Relaxed structures from a DFT study of N on O's site at the threading screw (c-type) dislocation in ZnO (P63mc)

They can include metastable forms and reference structures, such as a clean host or a free molecule. Learned potentials proposed many of the starting structures, and made any amorphous part.

The defect in the dipole's cell (NO335Zn336, charge -1), relaxed in r2SCAN:
672
Lattice="17.7143 -19.567 2.6031 20.9673 19.567 -2.603 0 0 10.4225" pbc="T T T"
O 27.652 12.128 -1.494
O 18.042 12.11 -1.404
O 16.449 14.877 -1.387
O 21.231 12.144 -1.294
O 24.444 12.146 -1.324
O 19.613 14.966 -1.162
Zn 14.756 10.242 -1.063
O 22.835 14.956 -1.11
Zn 16.403 7.483 -0.859
Zn 27.689 10.24 -0.921
Zn 16.38 12.986 -0.857
Zn 26.079 7.44 -0.79
Zn 18.012 10.237 -0.801
Zn 24.452 10.241 -0.777
O 21.215 17.766 -0.834
Zn 19.622 7.445 -0.681
Zn 22.853 7.456 -0.703
Zn 21.239 10.241 -0.737
Zn 26.079 13.037 -0.71
Zn 19.612 13.05 -0.656
Zn 18 4.66 -0.582
Zn 22.842 13.036 -0.604
Zn 21.24 4.666 -0.487
Zn 24.491 4.651 -0.544
Zn 17.963 15.846 -0.547
Zn 21.217 15.831 -0.405
Zn 19.633 1.887 -0.231
Zn 22.877 1.882 -0.224
O 5.119 4.648 -0.1
O 32.294 1.89 0.013
Zn 24.445 -0.886 0.134
Zn 1.861 0.895 0.103
Zn 5.104 0.886 0.105
Zn 37.286 0.891 0.144
O 8.296 4.77 0.097
Zn 14.604 -0.881 0.196
Zn 8.306 0.845 0.202
O 9.763 2.124 0.185
O 34.03 4.656 0.232
Zn 27.645 -0.841 0.257
Zn 33.943 0.888 0.254
O 9.987 7.454 0.429
Zn 16.35 -3.658 0.53
Zn 6.72 3.661 0.512
O 11.46 -4.639 0.628
Zn 26.056 -3.659 0.562
O 11.643 4.642 0.614
O 11.591 10.257 0.574
O 30.975 -4.644 0.697
O 30.805 4.647 0.709
Zn 30.87 -1.538 0.828
Zn 11.537 1.542 0.765
O 13.211 7.463 0.793
Zn 13.134 -3.584 0.869
Zn 32.477 3.59 0.941
Zn 9.825 3.92 0.936
Zn 8.277 6.575 0.867
O 29.24 7.447 0.915
O 14.805 10.274 0.918
Zn 27.604 -6.572 0.955
Zn 29.156 -3.918 1.007
O 8.282 -4.609 1.096
O 13.443 1.992 1.093
O 14.833 4.694 1.143
O 16.427 7.467 1.12
O 27.632 10.244 1.055
O 16.395 13.111 1.118
O 32.776 -1.989 1.158
O 9.959 -1.711 1.21
O 27.626 4.617 1.166
Zn 11.54 6.523 1.227
O 26.024 7.438 1.185
O 18.017 10.282 1.175
O 21.211 10.275 1.223
O 24.431 10.275 1.185
Zn 11.565 -6.495 1.251
Zn 30.867 -6.518 1.33
O 29.298 1.718 1.276
O 19.618 7.438 1.296
O 22.826 7.426 1.256
O 19.613 13.105 1.32
O 26.034 13.09 1.268
Zn 9.947 -9.32 1.385
O 5.098 -4.61 1.403
O 17.996 4.61 1.398
O 24.442 4.61 1.435
Zn 30.911 6.496 1.354
Zn 13.14 9.337 1.39
O 22.822 13.083 1.371
O 17.988 15.925 1.429
Zn 9.972 -3.691 1.518
O 21.217 4.613 1.49
Zn 29.293 9.313 1.536
Zn 8.344 -6.513 1.616
O 6.708 -1.809 1.587
O 26.051 1.81 1.632
Zn 29.312 3.699 1.59
Zn 14.737 12.137 1.551
O 21.21 15.894 1.571
Zn 32.483 -3.821 1.739
O 3.49 -1.808 1.744
O 35.691 -1.764 1.721
O 16.357 1.77 1.669
O 19.595 1.804 1.749
Zn 13.151 3.828 1.665
Zn 27.678 6.518 1.706
Zn 14.762 6.588 1.658
Zn 16.375 9.349 1.701
Zn 27.653 12.075 1.743
O 22.835 1.805 1.756
Zn 26.033 9.319 1.789
Zn 17.977 12.138 1.825
Zn 16.311 14.96 1.806
Zn 17.99 6.527 1.899
Zn 24.43 6.536 1.941
Zn 19.623 9.332 1.878
Zn 24.441 12.09 1.924
Zn 6.752 -3.746 2.009
Zn 16.345 3.728 1.999
Zn 21.243 6.542 1.998
Zn 22.832 9.322 1.964
Zn 21.208 12.095 1.953
O 17.93 -0.993 2.092
O 21.204 -0.981 2.083
O 24.467 -0.985 2.122
O 1.861 0.98 2.086
O 5.126 0.982 2.093
O 37.27 0.996 2.128
Zn 26.088 3.749 2.059
Zn 19.567 14.922 2.071
Zn 22.821 14.893 2.125
Zn 3.497 -3.743 2.171
O 14.568 -1.047 2.23
O 8.351 1.012 2.204
Zn 19.596 3.742 2.176
Zn 22.839 3.742 2.186
O 27.688 -1.008 2.257
Zn 8.258 -0.928 2.288
Zn 11.058 -0.641 2.272
Zn 30.396 0.647 2.337
Zn 27.598 0.933 2.344
Zn 14.641 0.962 2.295
O 33.909 1.052 2.288
O 19.579 -14.918 2.447
O 19.579 -3.752 2.375
O 22.832 -3.751 2.397
Zn 5.115 -0.963 2.448
Zn 33.974 -0.957 2.355
Zn 21.182 17.684 2.389
O 16.313 -14.92 2.537
O 16.327 -3.752 2.509
Zn 1.875 -0.956 2.494
Zn 37.308 -0.948 2.496
Zn 17.969 0.952 2.46
Zn 21.215 0.956 2.491
Zn 24.455 0.962 2.477
O 6.747 3.753 2.503
O 17.959 -12.135 2.639
O 21.205 -12.123 2.611
O 19.586 -9.327 2.648
O 17.968 -6.529 2.619
O 21.204 -6.528 2.565
O 26.083 -3.752 2.553
O 24.42 -12.084 2.732
O 22.816 -9.309 2.683
O 24.452 -6.534 2.666
O 11.541 1.122 2.709
O 14.719 -12.116 2.825
O 16.354 -9.339 2.764
O 14.729 -6.571 2.825
Zn 19.573 -1.825 2.806
Zn 22.827 -1.823 2.828
O 30.873 -1.117 2.771
Zn 3.49 1.821 2.813
O 8.344 6.565 2.844
O 26.067 -9.337 2.872
O 27.673 -6.561 2.932
O 13.083 -3.795 2.858
Zn 16.299 -1.803 2.861
Zn 6.712 1.82 2.924
Zn 35.642 1.805 2.91
O 9.947 3.849 2.889
O 32.429 3.8 2.93
Zn 17.962 -15.888 3.02
Zn 21.199 -15.894 3.002
O 13.106 -9.318 3.025
O 29.277 -3.846 2.959
Zn 26.047 -1.818 2.968
O 9.983 9.316 3.028
O 11.471 -12.115 3.132
Zn 17.977 -4.62 3.129
Zn 21.201 -4.622 3.072
Zn 5.095 4.627 3.121
Zn 14.727 -15.906 3.187
Zn 19.59 -13.09 3.192
Zn 22.806 -13.089 3.241
Zn 19.596 -7.445 3.237
O 11.495 -6.505 3.232
Zn 24.427 -4.624 3.16
Zn 9.815 1.919 3.23
O 11.597 6.494 3.21
Zn 16.363 -13.094 3.295
Zn 17.991 -10.28 3.31
Zn 21.2 -10.266 3.274
Zn 22.807 -7.428 3.267
O 30.922 -6.492 3.314
Zn 14.778 -4.672 3.326
Zn 29.148 -1.914 3.29
O 30.847 6.511 3.336
Zn 24.397 -10.236 3.397
O 9.887 -9.31 3.364
Zn 16.394 -7.461 3.359
Zn 13.198 -1.932 3.418
Zn 8.25 4.679 3.403
Zn 34.127 4.669 3.399
O 13.195 9.292 3.369
Zn 13.141 -13.074 3.541
Zn 14.769 -10.261 3.494
Zn 26.007 -7.459 3.455
Zn 27.58 -4.671 3.472
O 9.767 -3.835 3.488
Zn 32.54 1.936 3.483
O 29.264 9.32 3.515
O 14.804 12.115 3.527
O 8.251 -6.546 3.596
O 13.142 3.587 3.633
O 29.117 3.841 3.56
O 14.787 6.46 3.632
Zn 9.924 7.446 3.647
Zn 27.641 -10.242 3.652
Zn 13.166 -7.451 3.653
O 32.469 -3.58 3.708
O 27.603 6.556 3.686
O 16.39 9.29 3.676
O 27.648 12.124 3.721
Zn 11.55 -10.265 3.8
Zn 29.247 -7.431 3.76
Zn 11.544 -4.622 3.825
O 19.578 9.305 3.849
O 26.058 9.341 3.761
Zn 11.535 10.261 3.808
O 18.001 12.13 3.801
O 16.421 14.958 3.778
Zn 30.805 -4.631 3.948
Zn 11.476 4.64 3.867
Zn 30.891 4.623 3.907
O 24.431 6.441 3.915
O 18.002 6.466 3.876
N 22.825 9.302 3.88
O 21.196 12.155 3.926
O 24.462 12.172 3.896
Zn 9.946 -7.457 4.015
O 6.675 -3.649 3.998
O 11.347 -1.379 3.981
O 30.694 1.378 4.048
O 16.375 3.647 3.977
O 26.035 3.635 4.047
O 21.208 6.444 3.968
Zn 13.126 7.442 4.039
O 3.458 -3.676 4.15
Zn 29.293 7.453 4.129
Zn 14.744 10.249 4.149
O 19.603 14.965 4.053
O 22.837 14.958 4.103
O 19.588 3.662 4.152
O 22.813 3.653 4.164
O 8.175 -0.797 4.267
O 14.621 0.842 4.294
O 27.53 0.791 4.324
Zn 12.785 1.729 4.349
Zn 14.696 4.615 4.335
Zn 16.361 7.439 4.347
Zn 27.691 10.239 4.298
Zn 16.352 13.06 4.318
Zn 8.266 -4.767 4.376
Zn 9.555 -2.145 4.362
Zn 32.11 -1.721 4.418
O 5.052 -0.881 4.427
O 33.95 -0.835 4.355
O 17.939 0.886 4.437
Zn 28.899 2.148 4.426
Zn 27.606 4.77 4.443
Zn 26.009 7.5 4.408
Zn 17.97 10.25 4.398
O 21.22 17.76 4.37
O 1.841 -0.893 4.473
O 37.275 -0.886 4.473
O 21.189 0.885 4.469
O 24.405 0.869 4.456
Zn 19.613 7.456 4.505
Zn 22.826 7.508 4.523
Zn 21.265 10.218 4.487
Zn 24.386 10.239 4.453
Zn 26.086 13.057 4.499
Zn 5.091 -4.667 4.629
Zn 17.952 4.649 4.629
Zn 19.584 13.046 4.552
Zn 22.831 13.024 4.584
Zn 24.439 4.647 4.665
Zn 21.204 4.651 4.721
Zn 17.956 15.828 4.673
O 16.356 -1.874 4.849
O 19.602 -1.876 4.788
O 22.865 -1.879 4.81
O 3.518 1.871 4.795
Zn 16.252 1.862 4.8
Zn 21.216 15.825 4.798
Zn 6.667 -1.88 4.908
Zn 35.584 -1.854 4.851
O 6.811 1.858 4.908
O 35.694 1.879 4.899
O 17.957 -15.811 5
O 21.21 -15.819 4.983
Zn 3.458 -1.892 4.982
O 26.16 -1.866 4.953
Zn 19.559 1.876 4.971
Zn 22.805 1.876 4.997
Zn 26.014 1.871 4.955
O 17.972 -4.647 5.109
O 21.226 -4.649 5.053
O 24.493 -4.647 5.144
O 5.149 4.639 5.104
O 14.704 -15.813 5.167
O 19.596 -13.039 5.171
O 22.832 -13.033 5.222
O 19.601 -7.444 5.216
O 22.846 -7.432 5.247
O 29.482 -1.888 5.221
O 10.134 1.882 5.16
O 16.347 -13.038 5.274
O 17.988 -10.259 5.288
O 21.218 -10.238 5.254
O 16.387 -7.482 5.336
O 14.796 -4.767 5.306
Zn 17.987 -0.886 5.314
Zn 21.23 -0.898 5.312
Zn 1.886 0.892 5.314
Zn 5.144 0.884 5.322
Zn 37.327 0.888 5.349
Zn 17.951 -17.739 5.429
O 24.449 -10.226 5.374
O 26.086 -7.452 5.432
O 27.743 -4.656 5.443
O 13.331 -2.116 5.394
Zn 24.488 -0.892 5.353
Zn 14.788 -0.838 5.411
Zn 8.486 0.88 5.407
O 8.403 4.649 5.372
O 34.139 4.779 5.38
O 13.112 -12.996 5.517
O 14.739 -10.229 5.473
Zn 27.832 -0.883 5.463
Zn 34.125 0.847 5.47
O 32.672 2.133 5.459
O 13.109 -7.45 5.637
Zn 19.606 -3.673 5.609
Zn 22.843 -3.679 5.626
O 9.999 7.443 5.627
Zn 19.588 -14.945 5.678
O 29.33 -7.457 5.741
Zn 16.372 -3.658 5.721
Zn 6.74 3.656 5.742
Zn 16.359 -14.949 5.775
Zn 21.202 -12.12 5.843
O 11.505 -10.25 5.781
Zn 18 -6.477 5.845
Zn 21.214 -6.476 5.799
O 11.453 -4.633 5.823
Zn 26.077 -3.659 5.795
O 11.629 4.639 5.84
O 11.591 10.246 5.788
Zn 17.991 -12.14 5.872
Zn 19.602 -9.301 5.88
Zn 22.809 -9.284 5.92
Zn 24.442 -6.472 5.903
O 30.963 -4.646 5.922
O 30.796 4.65 5.907
Zn 14.781 -12.114 6.045
Zn 24.396 -12.098 5.979
Zn 16.405 -9.332 5.998
O 9.89 -7.45 5.998
Zn 11.557 -1.535 5.974
Zn 30.9 1.549 6.04
O 13.196 7.439 6.016
Zn 26.035 -9.305 6.104
Zn 14.817 -6.572 6.075
Zn 13.271 -3.914 6.144
Zn 9.956 3.584 6.081
Zn 8.33 6.491 6.062
O 29.237 7.477 6.114
O 14.798 10.25 6.128
Zn 27.66 -6.491 6.15
Zn 29.291 -3.584 6.153
Zn 32.613 3.926 6.219
Zn 13.168 -9.322 6.254
O 9.652 -1.982 6.304
O 14.809 4.61 6.308
O 16.404 7.435 6.325
O 27.663 10.295 6.279
O 16.441 13.02 6.299
Zn 11.555 -12.127 6.372
Zn 11.559 -6.515 6.433
O 8.265 -4.679 6.351
O 13.133 1.714 6.42
O 28.994 1.995 6.368
O 27.607 4.697 6.421
O 26.023 7.473 6.393
O 18.009 10.242 6.378
O 32.469 -1.711 6.489
Zn 11.523 6.494 6.463
Zn 30.901 6.526 6.539
O 19.612 7.423 6.491
O 22.829 7.409 6.54
O 21.198 10.284 6.506
O 24.458 10.306 6.47
O 19.615 13.103 6.534
O 26.066 13.123 6.48
Zn 9.958 -9.325 6.592
Zn 30.85 -6.493 6.568
O 5.102 -4.588 6.607
O 17.993 4.61 6.614
O 24.448 4.593 6.644
Zn 13.137 9.315 6.599
O 22.835 13.103 6.568
Zn 13.119 3.693 6.728
O 21.221 4.594 6.702
Zn 29.311 9.338 6.749
Zn 14.752 12.115 6.743
O 18.022 15.926 6.662
Zn 32.448 -3.688 6.803
O 35.716 -1.804 6.847
O 16.383 1.811 6.798
Zn 14.744 6.511 6.83
O 21.24 15.899 6.778
Zn 8.343 -6.575 6.865
Zn 9.947 -3.818 6.875
O 6.737 -1.758 6.88
O 26.082 1.762 6.928
Zn 29.285 3.831 6.947
Zn 27.675 6.591 6.947
Zn 16.363 9.317 6.902
O 3.495 -1.802 6.963
O 19.6 1.802 6.954
O 22.844 1.795 6.977
Zn 22.84 9.322 7.037
Zn 26.071 9.35 6.991
Zn 18.013 12.081 7.039
Zn 17.981 6.526 7.101
Zn 24.46 6.517 7.135
Zn 19.61 9.306 7.07
Zn 21.226 12.123 7.148
Zn 24.467 12.143 7.118
Zn 16.438 14.807 7.06
Zn 6.755 -3.717 7.209
Zn 16.34 3.746 7.219
Zn 21.22 6.516 7.189
O 17.966 -0.984 7.303
O 21.231 -0.983 7.295
O 24.503 -0.999 7.336
O 1.884 0.981 7.297
O 5.159 0.995 7.306
O 37.304 0.986 7.337
Zn 26.097 3.723 7.261
Zn 19.612 14.915 7.281
Zn 22.854 14.907 7.332
O 17.971 -17.69 7.411
Zn 3.498 -3.74 7.386
O 14.742 -1.009 7.413
O 8.523 1.053 7.442
Zn 19.594 3.736 7.381
Zn 22.846 3.733 7.404
O 27.865 -1.051 7.496
Zn 8.454 -0.956 7.508
Zn 31.371 -0.636 7.549
Zn 12.034 0.646 7.484
Zn 14.835 0.929 7.499
O 34.081 1.014 7.471
O 22.85 -3.758 7.606
O 19.6 -3.749 7.589
Zn 34.17 -0.925 7.557
Zn 27.797 0.96 7.564
Zn 21.252 17.684 7.607
O 19.6 -14.92 7.659
O 16.346 -3.751 7.711
Zn 1.875 -0.956 7.705
Zn 37.316 -0.96 7.691
Zn 5.122 -0.95 7.672
Zn 24.466 0.947 7.704
Zn 17.976 0.961 7.658
Zn 21.218 0.953 7.703
O 6.762 3.752 7.721
O 16.344 -14.914 7.756
O 21.224 -12.13 7.823
O 17.981 -6.53 7.826
O 21.217 -6.534 7.778
O 26.101 -3.755 7.773
O 17.979 -12.131 7.851
O 19.599 -9.33 7.86
O 22.835 -9.324 7.897
O 24.461 -6.533 7.881
O 11.553 -1.117 7.92
O 14.76 -12.07 8.024
O 24.461 -12.128 7.954
O 16.374 -9.324 7.976
Zn 19.603 -1.822 8.023
Zn 22.856 -1.83 8.035
O 30.895 1.127 7.983
Zn 3.515 1.826 8.02
O 8.358 6.568 8.038
O 26.074 -9.344 8.081
O 14.751 -6.559 8.053
O 27.692 -6.572 8.125
O 13.147 -3.844 8.098
O 29.341 -3.797 8.142
Zn 16.381 -1.819 8.134
Zn 26.131 -1.804 8.119
Zn 6.791 1.804 8.073
O 10.008 3.796 8.07
Zn 17.983 -15.891 8.233
Zn 21.22 -15.895 8.212
O 13.114 -9.306 8.235
Zn 35.723 1.822 8.182
O 32.492 3.853 8.171
O 9.979 9.312 8.24
Zn 17.999 -4.624 8.331
Zn 21.22 -4.626 8.284
Zn 5.11 4.617 8.343
Zn 14.747 -15.905 8.379
Zn 19.605 -13.091 8.404
O 11.487 -12.098 8.357
Zn 19.607 -7.447 8.448
O 11.497 -6.485 8.418
Zn 24.447 -4.621 8.382
Zn 13.279 -1.915 8.441
O 11.596 6.504 8.445
Zn 16.378 -13.086 8.501
Zn 22.822 -13.099 8.456
Zn 18.004 -10.279 8.525
Zn 21.212 -10.271 8.487
Zn 22.82 -7.439 8.478
O 30.92 -6.508 8.549
Zn 32.621 1.923 8.505
Zn 8.311 4.669 8.54
O 30.847 6.499 8.522
Zn 24.418 -10.267 8.602
O 9.897 -9.28 8.575
Zn 16.416 -7.457 8.586
Zn 14.842 -4.675 8.612
Zn 27.644 -4.669 8.609
Zn 9.893 1.933 8.632
O 13.201 9.305 8.58
Zn 14.787 -10.228 8.711
Zn 26.024 -7.46 8.652
Zn 29.23 -1.931 8.694
O 13.323 3.837 8.699
Zn 34.189 4.678 8.684
O 29.257 9.303 8.729
O 14.822 12.104 8.727
Zn 13.197 -12.989 8.77
O 8.31 -6.447 8.841
O 32.649 -3.835 8.774
O 9.953 -3.578 8.844
O 14.839 6.546 8.811
Zn 27.641 -10.26 8.861
Zn 13.169 -7.437 8.855
O 29.298 3.588 8.916
O 27.66 6.463 8.922
Zn 9.921 7.444 8.868
O 16.423 9.32 8.883
Zn 11.556 -10.241 9.014
Zn 29.246 -7.443 8.981
Zn 11.546 4.62 9.038
O 22.838 9.3 9.036
O 26.056 9.292 8.971
Zn 11.534 10.25 9.017
Zn 11.617 -4.633 9.077
Zn 30.875 -4.618 9.121
O 18.021 6.475 9.085
O 24.455 6.46 9.114
O 19.624 9.283 9.053
Zn 9.968 -7.432 9.248
O 6.721 -3.635 9.187
O 11.744 1.382 9.194
O 16.415 3.649 9.21
O 26.07 3.643 9.238
Zn 30.962 4.641 9.158
O 21.226 6.469 9.167
Zn 13.142 7.451 9.232
O 31.076 -1.372 9.258
O 3.495 -3.668 9.365
O 19.63 3.671 9.361
O 22.85 3.67 9.38
Zn 29.314 7.439 9.361
Zn 8.399 -4.606 9.546
O 8.474 -0.834 9.507
O 34.245 -0.79 9.537
O 14.915 0.797 9.479
Zn 6.736 -7.426 9.554
Zn 32.869 -2.14 9.638
Zn 10.312 -1.723 9.563
O 5.149 -0.886 9.649
O 27.82 0.837 9.563
O 18.037 0.879 9.637
Zn 29.653 1.732 9.628
Zn 13.537 2.146 9.573
Zn 27.741 4.618 9.616
Zn 14.824 4.765 9.59
O 1.899 -0.889 9.684
O 37.368 -0.874 9.671
O 21.25 0.89 9.681
O 24.498 0.885 9.68
Zn 5.148 -4.634 9.842
Zn 6.843 -1.853 10.013
O 19.572 -1.872 10.004
O 22.834 -1.878 10.017
O 3.488 1.875 10.002
O 16.278 -1.86 10.118
O 26.079 -1.878 10.107
O 6.735 1.876 10.062
Zn 16.424 1.879 10.119
Zn 26.186 1.86 10.059
O 17.97 -15.814 10.214
O 21.221 -15.815 10.192
Zn 3.531 -1.879 10.184
Zn 35.757 -1.87 10.171
O 35.615 1.866 10.167
O 17.941 -4.64 10.314
O 21.205 -4.648 10.264
O 14.72 -15.811 10.37
O 19.592 -13.034 10.383
O 22.829 -13.043 10.434
O 19.581 -7.438 10.428
O 24.462 -4.652 10.362
O 12.955 -1.881 10.371
O 16.348 -13.028 10.483
O 17.971 -10.241 10.503
O 21.207 -10.239 10.465
O 22.827 -7.437 10.456
Zn 17.946 -0.886 10.532
Zn 21.205 -0.894 10.523
Zn 17.977 -17.742 10.645
O 24.433 -10.244 10.578
O 26.044 -7.494 10.631
O 16.344 -7.438 10.561
O 27.633 -4.775 10.59
O 14.687 -4.649 10.582
O 13.129 -12.999 10.747
O 14.732 -10.22 10.689
O 29.099 -2.127 10.669
O 13.09 -7.442 10.835
Zn 19.585 -3.673 10.818
Zn 22.821 -3.676 10.839
Zn 19.599 -14.941 10.889
Zn 16.375 -14.938 10.976
O 11.497 -10.247 10.993
O 29.316 -7.46 10.965
Zn 21.2 -6.476 11.009
Zn 17.99 -12.126 11.083
Zn 21.204 -12.122 11.054
Zn 19.595 -9.297 11.092
Zn 22.804 -9.29 11.126
Zn 17.984 -6.469 11.063
Zn 24.425 -6.48 11.107
Zn 24.403 -12.118 11.177
Zn 16.389 -9.298 11.211
O 9.892 -7.442 11.225
Zn 14.794 -12.098 11.271
Zn 26.016 -9.337 11.315
Zn 14.759 -6.491 11.272
Zn 13.16 -9.306 11.467
Zn 11.553 -12.126 11.573
O 17.941 -17.69 12.627
